Relaxed structures: Mg3Sb2P4

In Mg3Sb2P4, a fraction x of the Sb atoms was replaced by As. Every composition used one cell of 9 atoms with 2 of these sites, and the atoms and the lattice relaxed.

Mg3Sb2P4 (P-43m), relaxed in PBEsol (VASP):
{"group": "P-43m", "cell": {"a": 6.107}, "sites": [["Mg", "3d", 0, 0, 0.5], ["P", "4e", 0.2486, 0.2486, 0.2486], ["Sb", "1a", 0, 0, 0], ["Sb", "1b", 0.5, 0.5, 0.5]]}

Mg3Sb2P4 (P-43m), relaxed in PBE (GPAW):
{"group": "P-43m", "cell": {"a": 6.161}, "sites": [["Mg", "3d", 0, 0, 0.5], ["P", "4e", 0.2474, 0.2474, 0.2474], ["Sb", "1a", 0, 0, 0], ["Sb", "1b", 0.5, 0.5, 0.5]]}

Mg3Sb2P4 (P-43m), relaxed in WC (SIESTA):
{"group": "P-43m", "cell": {"a": 6.141}, "sites": [["Mg", "3d", 0, 0, 0.5], ["P", "4e", 0.2491, 0.2491, 0.2491], ["Sb", "1a", 0, 0, 0], ["Sb", "1b", 0.5, 0.5, 0.5]]}

Mg3SbAsP4 (P-43m), relaxed in PBE (GPAW):
{"group": "P-43m", "cell": {"a": 6.041}, "sites": [["As", "1a", 0, 0, 0], ["Mg", "3d", 0, 0, 0.5], ["P", "4e", 0.2421, 0.2421, 0.2421], ["Sb", "1b", 0.5, 0.5, 0.5]]}

Mg3SbAsP4 (P-43m), relaxed in r2SCAN (VASP):
{"group": "P-43m", "cell": {"a": 6.003}, "sites": [["As", "1a", 0, 0, 0], ["Mg", "3d", 0, 0, 0.5], ["P", "4e", 0.2416, 0.2416, 0.2416], ["Sb", "1b", 0.5, 0.5, 0.5]]}

Mg3SbAsP4 (P-43m), relaxed in WC (SIESTA):
{"group": "P-43m", "cell": {"a": 6.019}, "sites": [["As", "1a", 0, 0, 0], ["Mg", "3d", 0, 0, 0.5], ["P", "4e", 0.2434, 0.2434, 0.2434], ["Sb", "1b", 0.5, 0.5, 0.5]]}

Mg3As2P4 (P-43m), unstable to distortion according to a learned potential, relaxed in PBEsol (VASP):
{"group": "P-43m", "cell": {"a": 5.848}, "sites": [["As", "1a", 0, 0, 0], ["As", "1b", 0.5, 0.5, 0.5], ["Mg", "3d", 0, 0, 0.5], ["P", "4e", 0.256, 0.256, 0.256]]}

Mg3As2P4 (P-43m), unstable to distortion according to a learned potential, relaxed in WC (SIESTA):
{"group": "P-43m", "cell": {"a": 5.886}, "sites": [["As", "1a", 0, 0, 0], ["As", "1b", 0.5, 0.5, 0.5], ["Mg", "3d", 0, 0, 0.5], ["P", "4e", 0.2563, 0.2563, 0.2563]]}
